Relaxed surfaces of Zr2Ta3Ge4 (P21/c)

Miller indices refer to the conventional cell with roughly a = 7.0 Å, b = 7.0 Å, c = 6.9 Å, beta = 110.0°. A slab's termination, or an adsorbate's site, needn't be the most stable one. Unless it was free, the lattice is the bulk crystal's, which may come from another functional.

A (100) slab (16 Ge, 12 Ta and 8 Zr atoms), relaxed in RPBE:
36
Lattice="6.9292 0 0 0 7.0444 0 0 0 27.195" pbc="T T F"
Ge 0.089 0.125 7.496
Ge 3.553 3.397 7.496
Zr 1.206 4.683 8.331
Zr 4.671 5.884 8.331
Ta 2.288 1.272 8.588
Ta 5.752 2.25 8.588
Ge 6.025 4.414 10.181
Ge 2.56 6.153 10.181
Ge 4.373 0.951 10.317
Ge 0.908 2.571 10.317
Ta 3.457 3.533 10.336
Ta 6.922 7.034 10.336
Ta 1.175 4.75 11.921
Ta 4.639 5.817 11.921
Zr 2.347 1.199 12.332
Zr 5.811 2.323 12.332
Ge 3.512 3.763 13.081
Ge 0.047 6.804 13.081
Ge 4.468 0.241 14.114
Ge 1.003 3.282 14.114
Zr 5.633 4.721 14.863
Zr 2.169 5.845 14.863
Ta 6.805 1.228 15.274
Ta 3.34 2.294 15.274
Ta 4.523 0.01 16.859
Ta 1.058 3.512 16.859
Ge 3.607 4.473 16.878
Ge 0.142 6.093 16.878
Ge 1.955 0.891 17.014
Ge 5.42 2.631 17.014
Ta 5.692 4.794 18.607
Ta 2.228 5.772 18.607
Zr 6.774 1.161 18.864
Zr 3.309 2.361 18.864
Ge 0.962 3.647 19.699
Ge 4.427 6.919 19.699

A (100) slab with O added as an adsorbate (16 Ge, 1 O, 12 Ta and 8 Zr atoms), relaxed in RPBE with the first 24 atoms held:
37
Lattice="6.9292 0 0 0 7.0444 0 0 0 27.195" pbc="T T F"
Ge 0.089 0.125 6.246
Ge 3.553 3.397 6.246
Zr 1.206 4.683 7.081
Zr 4.671 5.884 7.081
Ta 2.288 1.272 7.338
Ta 5.752 2.25 7.338
Ge 6.025 4.414 8.931
Ge 2.56 6.153 8.931
Ge 4.373 0.951 9.067
Ge 0.908 2.571 9.067
Ta 3.457 3.533 9.086
Ta 6.922 7.034 9.086
Ta 1.175 4.75 10.671
Ta 4.639 5.817 10.671
Zr 2.347 1.199 11.082
Zr 5.811 2.323 11.082
Ge 3.512 3.763 11.831
Ge 0.047 6.804 11.831
Ge 4.468 0.241 12.864
Ge 1.003 3.282 12.864
Zr 5.633 4.721 13.613
Zr 2.169 5.845 13.613
Ta 6.805 1.228 14.024
Ta 3.34 2.294 14.024
Ta 4.528 0.016 15.624
Ta 1.044 3.517 15.621
Ge 3.548 4.514 15.646
Ge 1.969 0.912 15.749
Ge 0.139 6.088 15.659
Ge 5.413 2.621 15.756
Ta 5.61 4.741 17.349
Zr 3.344 2.463 17.614
Ta 2.18 5.949 17.631
Zr 6.89 1.157 17.736
Ge 0.929 3.691 18.454
Ge 4.521 6.959 18.46
O 1.228 0.009 18.844
